Relaxed surfaces of WSiGe (I4mm)

Miller indices refer to the conventional cell with roughly a = 3.3 Å, c = 8.0 Å. A slab's termination, or an adsorbate's site, needn't be the most stable one. Unless it was free, the lattice is the bulk crystal's, which may come from another functional.

A (001) slab (2 Ge, 2 Si and 2 W atoms), relaxed in r2SCAN with the first 3 atoms held:
6
Lattice="3.2678 0 0 0 3.2678 0 0 0 21.3474" pbc="T T F"
Si 0 0 6.183
W 1.634 1.634 7.385
Ge 0 0 8.731
Si 1.634 1.634 10.098
W 0 0 11.304
Ge 1.634 1.634 12.741

A (001) slab with H added as an adsorbate (8 Ge, 1 H, 8 Si and 8 W atoms), relaxed in r2SCAN with the first 12 atoms held:
25
Lattice="6.5356 0 0 0 6.5356 0 0 0 21.3474" pbc="T T F"
Ge 1.634 1.634 6.09
Ge 4.902 1.634 6.09
Ge 1.634 4.902 6.09
Ge 4.902 4.902 6.09
W 0 0 7.536
W 3.268 0 7.536
W 0 3.268 7.536
W 3.268 3.268 7.536
Si 1.634 1.634 8.731
Si 4.902 1.634 8.731
Si 1.634 4.902 8.731
Si 4.902 4.902 8.731
Ge 0 0 10.097
Ge 3.268 0 10.105
Ge 0 3.268 10.105
Ge 3.268 3.268 10.121
W 1.621 1.621 11.466
W 4.914 1.621 11.466
W 1.621 4.914 11.466
W 4.914 4.914 11.466
Si 3.268 0 12.638
Si 0 3.268 12.638
Si 3.268 3.268 12.671
Si 0 0 12.752
H 0 0 14.244

A (001) slab with H added as an adsorbate (8 Ge, 1 H, 8 Si and 8 W atoms), relaxed in r2SCAN with the first 12 atoms held:
25
Lattice="6.5356 0 0 0 6.5356 0 0 0 21.3474" pbc="T T F"
Si 0 0 6.183
Si 3.268 0 6.183
Si 0 3.268 6.183
Si 3.268 3.268 6.183
W 1.634 1.634 7.385
W 4.902 1.634 7.385
W 1.634 4.902 7.385
W 4.902 4.902 7.385
Ge 0 0 8.731
Ge 3.268 0 8.731
Ge 0 3.268 8.731
Ge 3.268 3.268 8.731
Si 1.634 1.634 10.045
Si 4.902 1.634 10.144
Si 1.634 4.902 10.144
Si 4.902 4.902 10.067
W 0.013 0.013 11.307
W 3.255 0.013 11.307
W 0.013 3.255 11.307
W 3.255 3.255 11.307
Ge 4.902 4.902 12.623
Ge 1.634 1.634 12.713
Ge 4.902 1.634 12.856
Ge 1.634 4.902 12.856
H 1.634 1.634 14.253

A (001) slab with Cl added as an adsorbate (1 Cl, 8 Ge, 8 Si and 8 W atoms), relaxed in r2SCAN with the first 12 atoms held:
25
Lattice="6.5356 0 0 0 6.5356 0 0 0 21.3474" pbc="T T F"
Ge 1.634 1.634 6.09
Ge 4.902 1.634 6.09
Ge 1.634 4.902 6.09
Ge 4.902 4.902 6.09
W 0 0 7.536
W 3.268 0 7.536
W 0 3.268 7.536
W 3.268 3.268 7.536
Si 1.634 1.634 8.731
Si 4.902 1.634 8.731
Si 1.634 4.902 8.731
Si 4.902 4.902 8.731
Ge 0 0 10.091
Ge 3.268 0 10.107
Ge 0 3.268 10.107
Ge 3.268 3.268 10.116
W 1.623 1.623 11.466
W 4.913 1.623 11.466
W 1.623 4.913 11.466
W 4.913 4.913 11.466
Si 3.268 0 12.641
Si 0 3.268 12.641
Si 0 0 12.728
Si 3.268 3.268 12.663
Cl 0 0 14.818

A (001) slab with Cl added as an adsorbate (1 Cl, 8 Ge, 8 Si and 8 W atoms), relaxed in r2SCAN with the first 12 atoms held:
25
Lattice="6.5356 0 0 0 6.5356 0 0 0 21.3474" pbc="T T F"
Si 0 0 6.183
Si 3.268 0 6.183
Si 0 3.268 6.183
Si 3.268 3.268 6.183
W 1.634 1.634 7.385
W 4.902 1.634 7.385
W 1.634 4.902 7.385
W 4.902 4.902 7.385
Ge 0 0 8.731
Ge 3.268 0 8.731
Ge 0 3.268 8.731
Ge 3.268 3.268 8.731
Si 1.633 1.633 10.033
Si 4.901 4.901 10.059
Si 4.901 1.632 10.156
Si 1.632 4.901 10.156
W 0.01 0.01 11.31
W 3.256 0.009 11.309
W 0.009 3.256 11.309
W 3.257 3.257 11.308
Ge 4.903 4.903 12.605
Ge 1.635 1.635 12.676
Ge 4.904 1.636 12.885
Ge 1.636 4.904 12.885
Cl 1.648 1.648 14.875

A (001) slab (8 Ge, 8 Si and 8 W atoms), relaxed in HSE06+D4 with the first 12 atoms held:
24
Lattice="6.5356 0 0 0 6.5356 0 0 0 21.3474" pbc="T T F"
Ge 1.634 1.634 6.09
Ge 4.902 1.634 6.09
Ge 1.634 4.902 6.09
Ge 4.902 4.902 6.09
W 0 0 7.536
W 3.268 0 7.536
W 0 3.268 7.536
W 3.268 3.268 7.536
Si 1.634 1.634 8.731
Si 4.902 1.634 8.731
Si 1.634 4.902 8.731
Si 4.902 4.902 8.731
Ge 0 0 10.065
Ge 3.268 0 10.065
Ge 0 3.268 10.065
Ge 3.268 3.268 10.065
W 1.634 1.634 11.405
W 4.902 1.634 11.405
W 1.634 4.902 11.405
W 4.902 4.902 11.405
Si 0 0 12.584
Si 3.268 0 12.584
Si 0 3.268 12.584
Si 3.268 3.268 12.584

A (001) slab with H added as an adsorbate (8 Ge, 1 H, 8 Si and 8 W atoms), relaxed in HSE06+D4 with the first 12 atoms held:
25
Lattice="6.5356 0 0 0 6.5356 0 0 0 21.3474" pbc="T T F"
Ge 1.634 1.634 6.09
Ge 4.902 1.634 6.09
Ge 1.634 4.902 6.09
Ge 4.902 4.902 6.09
W 0 0 7.536
W 3.268 0 7.536
W 0 3.268 7.536
W 3.268 3.268 7.536
Si 1.634 1.634 8.731
Si 4.902 1.634 8.731
Si 1.634 4.902 8.731
Si 4.902 4.902 8.731
Ge 0 0 10.061
Ge 3.268 0 10.058
Ge 0 3.268 10.058
Ge 3.268 3.268 10.087
W 1.624 1.624 11.423
W 4.912 1.624 11.423
W 1.624 4.912 11.423
W 4.912 4.912 11.423
Si 3.268 0 12.546
Si 0 3.268 12.546
Si 3.268 3.268 12.637
Si 0 0 12.694
H 0 0 14.186

A (001) slab with Cl added as an adsorbate (1 Cl, 8 Ge, 8 Si and 8 W atoms), relaxed in HSE06+D4 with the first 12 atoms held:
25
Lattice="6.5356 0 0 0 6.5356 0 0 0 21.3474" pbc="T T F"
Ge 1.634 1.634 6.09
Ge 4.902 1.634 6.09
Ge 1.634 4.902 6.09
Ge 4.902 4.902 6.09
W 0 0 7.536
W 3.268 0 7.536
W 0 3.268 7.536
W 3.268 3.268 7.536
Si 1.634 1.634 8.731
Si 4.902 1.634 8.731
Si 1.634 4.902 8.731
Si 4.902 4.902 8.731
Ge 0 0 10.052
Ge 3.268 0 10.06
Ge 0 3.268 10.06
Ge 3.268 3.268 10.082
W 1.624 1.624 11.422
W 4.911 1.624 11.422
W 1.624 4.911 11.422
W 4.911 4.911 11.422
Si 3.268 0 12.553
Si 0 3.268 12.553
Si 3.268 3.268 12.624
Si 0 0 12.656
Cl 0 0 14.74
